Relaxed point defects in LiMg2TlZn4S8 (P-42m)

Each is one defect in a periodic cell, named by the atoms that it adds and removes. Nearby atoms may have rearranged, and its site needn't be the most stable one. Unless it was free, the lattice is the bulk crystal's, which may come from another functional.

Li in place of one Tl atom (Li5Mg8S32Tl3Zn16, charge -1, atomic moments summing to 0.7 μB), loosely relaxed in r2SCAN+rVV10:
64
Lattice="10.9818 0 0 0 10.9818 0 0 0 11.1419" pbc="T T T"
Li 0.092 0.095 0.017
Li 5.396 5.399 0.017
S 6.791 1.317 1.505
S 1.436 1.44 1.492
S 4.05 4.054 1.492
S 9.678 4.181 1.504
S 1.309 6.794 1.504
S 6.769 6.776 1.486
S 4.174 9.681 1.505
S 9.697 9.704 1.486
Zn 2.719 0.047 2.778
Zn 8.234 0.014 2.785
Zn 0.047 2.724 2.782
Zn 5.444 2.772 2.779
Zn 2.767 5.443 2.782
Zn 8.23 5.473 2.784
Zn 0.018 8.243 2.784
Zn 5.477 8.239 2.786
S 4.129 1.362 4.135
S 9.61 1.373 4.109
S 1.358 4.133 4.142
S 6.856 4.122 4.115
S 4.117 6.862 4.109
S 9.604 6.869 4.096
S 1.369 9.617 4.115
S 6.863 9.61 4.108
Mg 2.744 2.747 5.574
Mg 8.23 2.743 5.567
Mg 5.492 5.5 5.57
Mg 10.968 5.504 5.58
Mg 2.748 8.243 5.567
Mg 8.235 8.237 5.559
Mg 5.495 10.977 5.586
Mg 10.972 10.98 5.57
S 1.368 1.359 7.001
S 6.865 1.376 7.027
S 4.132 4.122 7.001
S 9.604 4.111 7.017
S 1.379 6.868 7.016
S 6.874 6.872 7.027
S 4.115 9.607 7.028
S 9.6 9.598 7.027
Zn 8.23 0.006 8.344
Zn 8.239 5.473 8.342
Zn 0.018 8.233 8.342
Zn 5.484 8.242 8.344
Zn 2.798 0.068 8.379
Zn 5.422 2.692 8.379
Zn 0.074 2.79 8.36
Zn 2.7 5.416 8.36
S 9.696 1.303 9.622
S 6.783 4.186 9.637
S 4.187 6.776 9.622
S 9.692 6.781 9.644
S 1.306 9.689 9.637
S 4.094 1.396 9.688
S 1.37 4.12 9.67
S 6.777 9.696 9.661
Li 5.412 0.079 11.119
Tl 8.245 2.739 11.122
Li 2.733 2.757 11.051
Li 0.062 5.428 11.115
Tl 2.752 8.227 11.121
Tl 8.242 8.231 11.122

Mg in place of one S atom (Li4Mg9S31Tl4Zn16, charge +2), loosely relaxed in r2SCAN+rVV10:
64
Lattice="10.9818 0 0 0 10.9818 0 0 0 11.1419" pbc="T T T"
Li 5.373 5.379 0.026
Tl 2.214 2.226 0.449
S 4.036 4.034 1.434
S 9.63 4.335 1.388
S 4.33 9.635 1.384
S 6.803 1.367 1.482
S 1.366 6.802 1.479
S 6.767 6.776 1.485
S 9.702 9.702 1.478
Mg 0.389 0.381 2.195
Zn 5.494 2.859 2.733
Zn 2.86 5.49 2.73
Zn 0.006 8.139 2.723
Zn 8.136 10.98 2.723
Zn 8.23 5.56 2.807
Zn 5.56 8.241 2.807
Zn 10.697 3.335 3.046
Zn 3.319 10.719 3.022
S 9.764 1.398 3.931
S 1.403 9.763 3.941
S 4.201 1.439 4.15
S 6.905 4.148 4.095
S 4.148 6.905 4.089
S 9.647 6.9 4.119
S 6.89 9.656 4.129
S 1.435 4.207 4.152
Mg 0.07 0.074 5.621
Mg 5.563 0.057 5.637
Mg 2.764 2.771 5.613
Mg 8.237 2.778 5.572
Mg 5.524 5.526 5.568
Mg 0.048 5.574 5.628
Mg 2.79 8.245 5.572
Mg 8.278 8.284 5.578
S 1.412 1.409 7.044
S 4.153 4.146 7.005
S 9.665 4.116 6.978
S 6.911 6.906 7.002
S 4.12 9.666 6.992
S 9.667 9.668 7.008
S 6.88 1.461 7.063
S 1.461 6.883 7.052
Zn 8.27 0.086 8.297
Zn 8.278 5.487 8.269
Zn 0.093 8.275 8.293
Zn 5.504 8.283 8.275
Zn 2.854 0.103 8.378
Zn 5.408 2.787 8.439
Zn 0.105 2.853 8.365
Zn 2.787 5.403 8.422
S 9.707 1.394 9.616
S 6.806 4.273 9.622
S 4.279 6.797 9.6
S 9.743 6.817 9.575
S 1.395 9.699 9.628
S 6.826 9.738 9.598
S 4.1 1.407 9.765
S 1.4 4.11 9.756
Li 10.406 10.408 10.515
Tl 8.074 8.052 10.946
Li 5.523 0.106 11.064
Tl 8.18 2.778 11.069
Li 0.097 5.531 11.063
Tl 2.797 8.161 11.063

Mg in place of one S atom (Li4Mg9S31Tl4Zn16, charge +4), loosely relaxed in r2SCAN+rVV10:
64
Lattice="10.9818 0 0 0 10.9818 0 0 0 11.1419" pbc="T T T"
Li 5.483 5.49 0.053
S 9.617 4.304 1.41
S 4.284 9.631 1.401
S 6.78 1.352 1.469
S 4.146 4.161 1.534
S 1.342 6.793 1.471
S 6.775 6.793 1.524
S 9.587 9.597 1.513
Mg 0.1 0.095 2.482
Zn 10.912 8.035 2.735
Zn 8.023 10.918 2.732
Zn 5.547 2.772 2.792
Zn 8.216 5.539 2.822
Zn 2.754 5.55 2.793
Zn 5.531 8.242 2.818
Zn 10.621 3.326 3.107
Zn 3.318 10.631 3.108
S 9.711 1.37 3.981
S 1.367 9.717 3.996
S 4.166 1.424 4.143
S 6.886 4.135 4.105
S 1.408 4.175 4.145
S 4.13 6.894 4.092
S 9.608 6.851 4.163
S 6.84 9.624 4.169
Mg 5.54 0.056 5.646
Mg 2.762 2.775 5.607
Mg 8.242 2.807 5.572
Mg 5.524 5.535 5.562
Mg 0.041 5.554 5.645
Mg 2.806 8.245 5.573
Mg 8.261 8.274 5.612
Mg 0.056 0.071 5.712
S 6.961 1.411 7.016
S 4.155 4.147 6.999
S 9.658 4.108 7.005
S 6.896 6.889 7.025
S 1.417 6.952 7.015
S 4.12 9.648 7.007
S 1.433 1.427 7.081
S 9.656 9.651 7.052
Zn 2.786 0.021 8.342
Zn 8.309 0.083 8.342
Zn 0.041 2.789 8.346
Zn 5.59 2.81 8.254
Zn 8.277 5.493 8.278
Zn 2.813 5.574 8.254
Zn 0.095 8.307 8.34
Zn 5.514 8.277 8.285
S 4.314 1.297 9.577
S 1.321 4.303 9.598
S 6.794 4.265 9.629
S 4.275 6.786 9.613
S 9.757 6.803 9.584
S 6.826 9.738 9.605
S 9.749 1.376 9.695
S 1.376 9.744 9.707
Li 10.284 10.291 10.526
Tl 3.105 3.078 10.729
Tl 8.015 7.98 10.904
Li 5.551 0.031 11.13
Tl 8.176 2.772 11.068
Li 0.036 5.546 11.135
Tl 2.784 8.156 11.062

Mg in place of one S atom (Li4Mg9S31Tl4Zn16, charge -2), relaxed in r2SCAN+rVV10:
64
Lattice="10.9818 0 0 0 10.9818 0 0 0 11.1419" pbc="T T T"
Li 5.423 0.006 0.06
Li 10.965 5.593 0.164
Tl 8.171 8.246 0.305
Tl 2.667 2.802 0.588
S 6.827 1.365 1.519
S 6.563 6.614 1.468
S 9.817 9.806 1.513
S 9.632 4.168 1.586
S 4.514 4.54 1.602
S 1.373 6.808 1.615
S 4.203 9.665 1.63
S 0.989 0.974 1.687
Zn 8.308 0.038 2.787
Zn 5.569 2.88 2.818
Zn 8.068 5.464 2.842
Zn 0.088 8.276 2.782
Zn 2.677 10.864 2.808
Zn 10.975 2.674 2.854
Zn 2.842 5.576 2.866
Zn 5.427 8.153 2.869
S 4.169 1.364 3.991
S 9.573 6.858 3.985
S 6.952 9.559 4.039
S 1.49 4.041 4.138
S 9.576 1.406 4.233
S 6.76 4.199 4.347
S 1.357 9.608 4.274
S 4.168 6.798 4.383
Mg 10.939 5.444 5.383
Mg 5.516 10.919 5.412
Mg 3.053 2.77 5.525
Mg 8.402 8.309 5.493
Mg 0.063 0.113 5.649
Mg 8.189 2.766 5.603
Mg 2.746 8.234 5.65
Mg 5.356 5.426 6.084
S 1.013 7.063 6.84
S 6.924 1.218 6.905
S 9.603 4.159 6.946
S 7.121 6.921 6.93
S 4.17 9.635 6.976
S 9.603 9.74 7.042
S 1.513 1.534 7.08
Zn 5.505 2.718 7.867
Zn 5.585 8.183 8.174
Zn 10.834 2.786 8.3
Zn 8.349 5.581 8.37
S 4.376 6.071 8.369
Zn 2.83 10.91 8.427
Zn 8.12 10.896 8.42
Mg 3.031 3.192 8.472
Zn 2.139 6.061 8.458
Zn 10.856 8.404 8.462
S 6.831 4.105 9.42
S 1.196 4.295 9.545
S 9.647 1.288 9.602
S 4.236 1.416 9.559
S 1.442 9.58 9.639
S 9.681 6.862 9.736
S 6.682 9.592 9.677
Li 5.35 5.523 10.698
Tl 3.276 7.807 10.991
Li 0.075 10.912 10.974
Tl 8.22 2.803 11.1

Mg in place of one S atom (Li4Mg9S31Tl4Zn16, charge +3, atomic moments summing to 0.5 μB), loosely relaxed in r2SCAN+rVV10:
64
Lattice="10.9818 0 0 0 10.9818 0 0 0 11.1419" pbc="T T T"
Li 5.411 5.416 0.007
Tl 2.569 2.566 0.091
S 9.622 4.318 1.393
S 4.305 9.633 1.389
S 6.788 1.363 1.482
S 4.105 4.113 1.504
S 1.358 6.793 1.48
S 6.754 6.766 1.497
S 9.649 9.655 1.492
Mg 0.251 0.24 2.339
Zn 10.957 8.096 2.728
Zn 8.088 10.955 2.727
Zn 5.526 2.825 2.78
Zn 2.815 5.524 2.781
Zn 8.224 5.55 2.811
Zn 5.547 8.242 2.807
Zn 10.667 3.327 3.062
Zn 3.318 10.685 3.057
S 9.743 1.382 3.953
S 1.382 9.744 3.967
S 4.185 1.434 4.148
S 6.905 4.147 4.109
S 1.42 4.189 4.149
S 4.144 6.91 4.1
S 9.63 6.881 4.133
S 6.868 9.642 4.141
Mg 5.555 0.057 5.637
Mg 2.761 2.771 5.613
Mg 8.238 2.787 5.579
Mg 5.53 5.538 5.568
Mg 0.044 5.568 5.631
Mg 2.791 8.244 5.578
Mg 8.271 8.28 5.587
Mg 0.064 0.073 5.667
S 4.157 4.149 6.994
S 9.659 4.117 6.984
S 1.446 6.904 7.044
S 6.911 6.904 7.014
S 4.126 9.653 6.991
S 9.66 9.659 7.023
S 1.421 1.418 7.065
S 6.906 1.442 7.05
Zn 2.826 0.054 8.35
Zn 8.292 0.089 8.311
Zn 0.064 2.828 8.348
Zn 8.288 5.498 8.273
Zn 0.096 8.293 8.308
Zn 5.518 8.289 8.278
Zn 5.481 2.816 8.361
Zn 2.82 5.473 8.354
S 6.812 4.273 9.619
S 4.283 6.805 9.601
S 9.754 6.822 9.581
S 6.836 9.743 9.601
S 4.212 1.338 9.662
S 9.729 1.388 9.654
S 1.349 4.215 9.665
S 1.39 9.721 9.663
Li 10.345 10.347 10.513
Tl 8.035 8.008 10.928
Li 5.541 0.063 11.1
Tl 8.174 2.77 11.065
Li 0.061 5.544 11.099
Tl 2.787 8.154 11.061

Mg in place of one S atom (Li4Mg9S31Tl4Zn16, charge -1, atomic moments summing to 0.7 μB), relaxed in r2SCAN+rVV10:
64
Lattice="10.9818 0 0 0 10.9818 0 0 0 11.1419" pbc="T T T"
Tl 8.189 8.216 0.108
Li 5.435 10.978 0.066
Li 10.977 5.564 0.169
Tl 2.79 2.683 0.43
S 6.801 1.37 1.509
S 6.652 6.721 1.452
S 9.682 9.703 1.506
S 9.624 4.187 1.582
S 4.356 4.422 1.591
S 1.347 6.813 1.601
S 4.175 9.653 1.578
S 1.114 1.142 1.678
Zn 8.24 0.029 2.785
Zn 5.56 2.859 2.835
Zn 8.094 5.497 2.843
Zn 0.044 8.24 2.781
Zn 2.708 10.865 2.815
Zn 10.969 2.753 2.879
Zn 2.773 5.585 2.888
Zn 5.426 8.2 2.852
S 4.182 1.339 4.015
S 9.584 6.85 4.037
S 6.917 9.573 4.072
S 9.583 1.39 4.174
S 1.465 4.074 4.188
S 1.329 9.617 4.221
S 6.757 4.216 4.31
S 4.168 6.807 4.336
Mg 3.036 2.761 5.498
Mg 10.936 5.465 5.469
Mg 8.399 8.33 5.497
Mg 5.511 10.924 5.477
Mg 0.056 0.119 5.627
Mg 8.203 2.767 5.56
Mg 2.733 8.245 5.612
Mg 5.368 5.459 6.051
S 6.947 1.242 6.921
S 7.139 6.925 6.932
S 1.066 7.062 6.91
S 9.603 4.126 6.979
S 4.149 9.615 7.003
S 9.618 9.747 7.042
S 1.511 1.523 7.074
Zn 5.536 2.771 7.851
Zn 5.569 8.149 8.168
Zn 10.846 2.756 8.328
Mg 3.043 3.165 8.405
Zn 8.323 5.546 8.361
S 4.432 6.041 8.376
Zn 2.786 10.89 8.426
Zn 8.165 10.928 8.419
Zn 2.208 6.062 8.534
Zn 10.89 8.435 8.459
S 4.255 1.378 9.533
S 6.817 4.112 9.461
S 1.247 4.252 9.59
S 9.667 1.277 9.651
S 9.705 6.838 9.715
S 1.392 9.639 9.699
S 6.697 9.595 9.666
Li 5.351 5.533 10.773
Tl 3.202 7.82 10.951
Tl 8.223 2.802 11.11
Li 0.042 10.92 11.104

Mg in place of one Li atom (Li3Mg9S32Tl4Zn16, charge +1), loosely relaxed in r2SCAN+rVV10:
64
Lattice="10.9818 0 0 0 10.9818 0 0 0 11.1419" pbc="T T T"
Li 5.49 0.002 0.013
Tl 8.184 2.801 0.033
Li 0 5.494 0.013
Li 5.489 5.493 0.01
Tl 2.823 8.16 0.034
Mg 0.006 10.978 0.007
S 1.336 1.349 1.504
S 6.782 1.312 1.507
S 4.188 4.2 1.516
S 9.672 4.202 1.506
S 1.302 6.793 1.507
S 6.783 6.794 1.516
S 9.635 9.648 1.504
S 4.19 9.682 1.507
Zn 8.209 0.022 2.822
Zn 5.488 2.753 2.818
Zn 10.961 2.775 2.822
Zn 2.738 5.489 2.819
Zn 8.231 5.495 2.819
Zn 0.019 8.222 2.821
Zn 5.494 8.246 2.819
Zn 2.761 10.965 2.821
S 4.113 1.373 4.116
S 9.616 1.368 4.104
S 1.366 4.12 4.126
S 6.859 4.125 4.124
S 4.118 6.865 4.115
S 9.611 6.871 4.117
S 1.36 9.624 4.113
S 6.864 9.618 4.126
Mg 5.487 0.007 5.571
Mg 10.977 0.007 5.575
Mg 2.742 2.745 5.569
Mg 8.238 2.746 5.555
Mg 5.486 5.497 5.572
Mg 10.976 5.496 5.571
Mg 2.741 8.242 5.553
Mg 8.238 8.242 5.57
S 1.375 1.367 7.032
S 6.877 1.372 7.015
S 4.12 4.11 7.018
S 9.611 4.106 7.016
S 1.382 6.866 7.013
S 6.874 6.864 7.018
S 4.118 9.602 7.013
S 9.617 9.608 7.032
Zn 2.775 0.013 8.309
Zn 5.503 2.742 8.314
Zn 0.029 2.769 8.313
Zn 2.746 5.484 8.315
Zn 8.241 5.48 8.315
Zn 5.499 8.238 8.314
Zn 10.971 8.208 8.309
Zn 8.215 10.955 8.313
S 4.21 1.292 9.629
S 9.653 1.331 9.63
S 1.3 4.202 9.644
S 6.782 4.201 9.63
S 4.208 6.775 9.613
S 9.691 6.773 9.629
S 1.343 9.64 9.635
S 6.781 9.684 9.643
Tl 2.821 2.802 11.087
Tl 8.182 8.161 11.086

Mg in place of one Tl atom (Li4Mg9S32Tl3Zn16, charge -1), loosely relaxed in r2SCAN+rVV10:
64
Lattice="10.9818 0 0 0 10.9818 0 0 0 11.1419" pbc="T T T"
Li 0.023 0.031 0.03
Li 5.461 5.468 0.032
S 4.137 4.139 1.449
S 6.793 1.312 1.506
S 1.351 1.353 1.452
S 9.674 4.185 1.502
S 1.306 6.797 1.502
S 6.794 6.8 1.505
S 4.181 9.68 1.506
S 9.672 9.68 1.504
Zn 2.711 0.043 2.764
Zn 8.233 0.01 2.798
Zn 0.045 2.718 2.764
Zn 5.448 2.78 2.764
Zn 2.775 5.446 2.763
Zn 8.233 5.477 2.796
Zn 0.014 8.241 2.794
Zn 5.482 8.24 2.799
S 4.122 1.369 4.115
S 9.612 1.377 4.11
S 1.365 4.127 4.122
S 6.855 4.119 4.118
S 4.113 6.861 4.112
S 9.61 6.863 4.11
S 1.37 9.618 4.117
S 6.857 9.617 4.123
Mg 5.482 0.008 5.579
Mg 10.978 0.006 5.565
Mg 2.743 2.747 5.56
Mg 8.232 2.745 5.565
Mg 5.485 5.494 5.566
Mg 10.98 5.491 5.572
Mg 2.745 8.242 5.566
Mg 8.235 8.237 5.559
S 1.373 1.369 7.011
S 6.859 1.38 7.028
S 4.122 4.116 7.011
S 9.611 4.11 7.021
S 1.38 6.86 7.02
S 6.87 6.866 7.017
S 4.11 9.613 7.03
S 9.606 9.603 7.017
Zn 8.232 0.003 8.333
Zn 8.238 5.476 8.335
Zn 0.014 8.235 8.333
Zn 5.488 8.239 8.333
Zn 2.774 0.046 8.374
Zn 5.445 2.716 8.375
Zn 0.049 2.772 8.362
Zn 2.718 5.442 8.361
S 9.685 1.296 9.624
S 6.791 4.191 9.641
S 4.193 6.787 9.625
S 9.681 6.792 9.63
S 1.298 9.682 9.64
S 6.787 9.684 9.644
S 4.133 1.358 9.689
S 1.348 4.144 9.679
Li 5.452 0.037 11.126
Tl 8.243 2.736 11.128
Mg 2.737 2.752 11.14
Li 0.024 5.466 11.119
Tl 2.751 8.229 11.128
Tl 8.242 8.232 11.132

Zn in place of one S atom (Li4Mg8S31Tl4Zn17, charge +2), loosely relaxed in r2SCAN+rVV10:
64
Lattice="10.9818 0 0 0 10.9818 0 0 0 11.1419" pbc="T T T"
Li 5.389 5.393 0.042
Tl 2.243 2.252 0.462
S 9.617 4.292 1.405
S 4.279 9.626 1.401
S 6.789 1.341 1.498
S 4.022 4.02 1.457
S 1.34 6.79 1.495
S 6.795 6.811 1.477
S 9.778 9.776 1.498
Zn 0.44 0.416 2.363
Zn 0 8.152 2.737
Zn 8.152 10.975 2.734
Zn 5.486 2.825 2.757
Zn 2.828 5.485 2.752
Zn 8.213 5.541 2.799
Zn 5.539 8.234 2.802
Zn 10.719 3.239 3.01
Zn 3.201 10.752 2.974
S 9.757 1.365 3.977
S 1.371 9.738 3.997
S 4.163 1.415 4.14
S 6.889 4.131 4.102
S 1.411 4.177 4.145
S 4.137 6.888 4.095
S 9.633 6.882 4.105
S 6.878 9.647 4.116
Mg 5.535 0.033 5.62
Mg 2.739 2.747 5.611
Mg 8.208 2.775 5.606
Mg 5.495 5.494 5.577
Mg 0.025 5.55 5.614
Mg 2.794 8.213 5.608
Mg 8.239 8.245 5.56
Mg 0.04 0.039 5.672
S 4.121 4.115 7.02
S 9.638 4.12 6.996
S 6.882 6.874 7.009
S 4.127 9.637 7.012
S 9.615 9.619 7.005
S 1.399 1.39 7.061
S 6.841 1.434 7.069
S 1.436 6.844 7.063
Zn 8.232 0.031 8.3
Zn 8.237 5.471 8.302
Zn 0.035 8.238 8.295
Zn 5.493 8.24 8.306
Zn 2.828 0.054 8.38
Zn 0.059 2.822 8.36
Zn 2.756 5.368 8.443
Zn 5.373 2.753 8.453
S 9.662 1.364 9.583
S 6.769 4.235 9.634
S 4.242 6.762 9.616
S 9.729 6.781 9.592
S 1.365 9.651 9.594
S 6.793 9.722 9.617
S 4.06 1.357 9.792
S 1.347 4.069 9.782
Li 10.807 10.805 10.796
Tl 8.154 8.132 10.966
Li 5.5 0.074 11.096
Tl 8.173 2.747 11.07
Li 0.067 5.511 11.096
Tl 2.766 8.157 11.065

Zn in place of one S atom (Li4Mg8S31Tl4Zn17, charge +4), loosely relaxed in r2SCAN+rVV10:
64
Lattice="10.9818 0 0 0 10.9818 0 0 0 11.1419" pbc="T T T"
Li 5.519 0.019 0.018
Li 0.02 5.518 0.021
Li 5.492 5.499 0.051
S 9.618 4.257 1.428
S 4.24 9.636 1.423
S 6.769 1.359 1.458
S 4.157 4.168 1.525
S 1.35 6.779 1.459
S 6.795 6.812 1.512
S 9.618 9.626 1.505
Zn 10.902 7.967 2.716
Zn 7.958 10.904 2.71
Zn 5.522 2.759 2.79
Zn 2.748 5.526 2.79
Zn 8.202 5.506 2.801
Zn 5.503 8.229 2.798
Zn 10.808 10.813 2.923
Zn 10.644 3.228 3.088
Zn 3.21 10.653 3.09
S 4.143 1.409 4.126
S 9.665 1.372 4.083
S 6.868 4.12 4.102
S 1.397 4.153 4.128
S 4.118 6.878 4.09
S 1.359 9.671 4.093
S 9.586 6.825 4.15
S 6.817 9.604 4.156
Mg 5.516 0.046 5.625
Mg 2.766 2.777 5.593
Mg 8.174 2.825 5.636
Mg 0.031 5.53 5.621
Mg 5.511 5.522 5.56
Mg 2.823 8.179 5.634
Mg 8.241 8.252 5.59
Mg 0.058 0.078 5.831
S 6.925 1.375 7.035
S 4.147 4.14 7.007
S 9.646 4.108 7.006
S 1.384 6.915 7.032
S 6.886 6.878 7.021
S 4.12 9.635 7.008
S 9.616 9.612 7.049
S 1.46 1.456 7.11
Zn 2.795 0.011 8.345
Zn 5.567 2.79 8.269
Zn 2.792 5.55 8.271
Zn 8.256 5.48 8.281
Zn 0.035 8.276 8.349
Zn 5.5 8.255 8.286
Zn 8.278 0.021 8.355
Zn 0.028 2.795 8.351
S 4.299 1.285 9.603
S 9.71 1.361 9.639
S 6.78 4.25 9.63
S 1.304 4.287 9.624
S 4.258 6.773 9.615
S 9.746 6.757 9.598
S 1.367 9.7 9.645
S 6.777 9.726 9.62
Tl 3.092 3.062 10.754
Tl 8.019 7.985 10.848
Li 10.705 10.702 10.865
Tl 2.781 8.172 11.049
Tl 8.19 2.763 11.052

Zn in place of one S atom (Li4Mg8S31Tl4Zn17, charge -2), loosely relaxed in r2SCAN+rVV10:
64
Lattice="10.9818 0 0 0 10.9818 0 0 0 11.1419" pbc="T T T"
Tl 2.347 2.056 0.073
Tl 2.742 8.236 0.243
Tl 8.18 2.852 0.257
S 4.032 4.006 1.403
S 6.84 6.821 1.468
S 9.801 9.82 1.503
S 6.621 1.132 1.569
S 9.921 4.385 1.617
S 1.097 6.578 1.573
S 4.441 9.906 1.553
Zn 0.61 0.73 2.112
Zn 5.432 2.77 2.707
Zn 2.729 5.359 2.696
Zn 8.172 0.025 2.813
Zn 8.312 5.559 2.788
Zn 0.015 8.175 2.767
Zn 5.562 8.275 2.771
Zn 10.845 2.878 3.057
Zn 3.076 10.812 3.072
S 6.861 4.169 4.012
S 4.1 6.869 3.964
S 1.388 9.613 4.108
S 9.444 1.399 4.246
S 4.136 1.453 4.23
S 1.403 4.12 4.23
S 9.599 6.955 4.175
S 6.913 9.586 4.166
Mg 5.498 5.561 5.453
Mg 2.8 8.176 5.531
Mg 5.563 0.029 5.581
Mg 10.963 0.044 5.574
Mg 8.138 2.883 5.608
Mg 0.014 5.554 5.572
Mg 8.257 8.279 5.649
Mg 2.754 2.786 5.684
S 4.183 4.21 6.944
S 4.171 9.573 6.916
S 1.36 1.375 6.986
S 6.885 1.425 7.002
S 9.609 4.187 6.982
S 1.431 6.868 6.993
S 6.864 6.875 6.969
S 9.642 9.643 7.028
Zn 2.834 0.016 8.242
Zn 8.292 0.107 8.32
Zn 0.034 2.822 8.321
Zn 5.526 2.855 8.32
Zn 8.22 5.518 8.329
Zn 5.489 8.217 8.327
Zn 0.101 8.274 8.291
Zn 2.822 5.49 8.388
S 4.283 1.318 9.438
S 1.408 9.692 9.506
S 9.653 1.44 9.582
S 1.408 4.137 9.578
S 6.789 4.285 9.594
S 4.232 6.827 9.616
S 9.733 6.831 9.571
S 6.857 9.697 9.57
Li 10.784 10.789 10.663
Li 5.521 0.091 10.942
Li 0.071 5.429 10.959
Li 5.381 5.418 11.125
Tl 8.275 8.249 11.076

Zn in place of one S atom (Li4Mg8S31Tl4Zn17, charge +1, atomic moments summing to 0.7 μB), relaxed in r2SCAN+rVV10:
64
Lattice="10.9818 0 0 0 10.9818 0 0 0 11.1419" pbc="T T T"
Li 5.421 5.423 0.027
Tl 2.331 2.286 0.293
S 4.075 4.076 1.441
S 4.213 9.655 1.442
S 6.798 1.332 1.499
S 9.65 4.215 1.454
S 1.326 6.804 1.495
S 6.806 6.813 1.476
S 9.764 9.775 1.508
Zn 0.465 0.499 2.399
Zn 5.472 2.822 2.738
Zn 2.809 5.463 2.734
Zn 8.163 0.002 2.777
Zn 8.22 5.511 2.786
Zn 0.006 8.176 2.769
Zn 5.51 8.226 2.786
Zn 10.778 3.012 2.985
Zn 3.019 10.797 2.964
S 9.61 1.346 4.144
S 4.14 1.4 4.118
S 1.387 4.142 4.122
S 6.867 4.133 4.097
S 4.119 6.872 4.085
S 9.614 6.875 4.095
S 1.344 9.645 4.124
S 6.862 9.616 4.106
Mg 5.523 0.023 5.588
Mg 2.742 2.751 5.591
Mg 8.19 2.793 5.613
Mg 0.015 5.532 5.582
Mg 5.496 5.51 5.56
Mg 2.788 8.203 5.602
Mg 8.238 8.242 5.557
Mg 0.003 0.017 5.705
S 1.398 1.393 7.05
S 6.854 1.403 7.042
S 4.13 4.129 6.996
S 9.625 4.14 6.999
S 1.41 6.85 7.038
S 6.884 6.876 7.011
S 4.142 9.616 6.999
S 9.594 9.589 7.042
Zn 2.842 0.048 8.349
Zn 8.229 0.024 8.322
Zn 0.056 2.835 8.349
Zn 8.254 5.5 8.321
Zn 0.035 8.229 8.319
Zn 5.513 8.251 8.318
Zn 5.433 2.759 8.383
Zn 2.757 5.414 8.391
S 9.676 1.356 9.591
S 6.791 4.232 9.625
S 4.237 6.782 9.611
S 9.729 6.789 9.632
S 1.362 9.671 9.597
S 6.795 9.719 9.646
S 4.176 1.334 9.672
S 1.34 4.154 9.693
Li 10.919 10.916 10.898
Tl 8.212 8.193 11.038
Li 5.484 0.064 11.116
Tl 8.189 2.744 11.079
Li 0.058 5.482 11.118
Tl 2.758 8.171 11.072

Zn in place of one S atom (Li4Mg8S31Tl4Zn17, charge +3, atomic moments summing to 0.5 μB), loosely relaxed in r2SCAN+rVV10:
64
Lattice="10.9818 0 0 0 10.9818 0 0 0 11.1419" pbc="T T T"
Li 5.427 5.431 0.004
Tl 2.575 2.576 0.092
S 9.625 4.263 1.411
S 4.251 9.634 1.41
S 6.775 1.367 1.471
S 4.125 4.131 1.495
S 1.361 6.78 1.469
S 6.773 6.786 1.482
S 9.683 9.684 1.477
Zn 10.93 8.026 2.705
Zn 8.024 10.926 2.696
Zn 5.503 2.813 2.778
Zn 2.806 5.505 2.777
Zn 8.208 5.514 2.783
Zn 5.516 8.227 2.785
Zn 10.971 10.964 2.787
Zn 3.209 10.692 3.048
Zn 10.683 3.225 3.051
S 4.153 1.416 4.128
S 9.687 1.37 4.054
S 6.887 4.132 4.107
S 1.408 4.162 4.13
S 4.132 6.894 4.097
S 9.6 6.851 4.119
S 6.845 9.617 4.126
S 1.363 9.682 4.069
Mg 5.535 0.049 5.611
Mg 2.758 2.767 5.601
Mg 8.169 2.81 5.645
Mg 0.035 5.546 5.606
Mg 5.517 5.524 5.565
Mg 2.817 8.176 5.644
Mg 8.246 8.255 5.569
Mg 0.049 0.061 5.789
S 4.146 4.14 6.995
S 9.648 4.12 6.984
S 6.896 6.891 7.016
S 4.129 9.645 6.989
S 9.61 9.612 7.038
S 1.438 1.434 7.091
S 6.883 1.398 7.066
S 1.404 6.879 7.056
Zn 8.266 0.029 8.348
Zn 8.268 5.484 8.278
Zn 0.039 8.268 8.333
Zn 5.501 8.272 8.282
Zn 2.832 0.036 8.356
Zn 0.047 2.831 8.354
Zn 5.465 2.791 8.358
Zn 2.796 5.46 8.352
S 9.703 1.368 9.614
S 6.797 4.254 9.614
S 4.265 6.789 9.597
S 9.745 6.772 9.601
S 1.373 9.69 9.619
S 6.784 9.73 9.627
S 4.215 1.322 9.664
S 1.328 4.221 9.663
Tl 8.035 8.007 10.87
Li 10.835 10.829 10.885
Tl 8.185 2.756 11.046
Tl 2.776 8.165 11.043
Li 5.505 0.054 11.131
Li 0.049 5.51 11.128
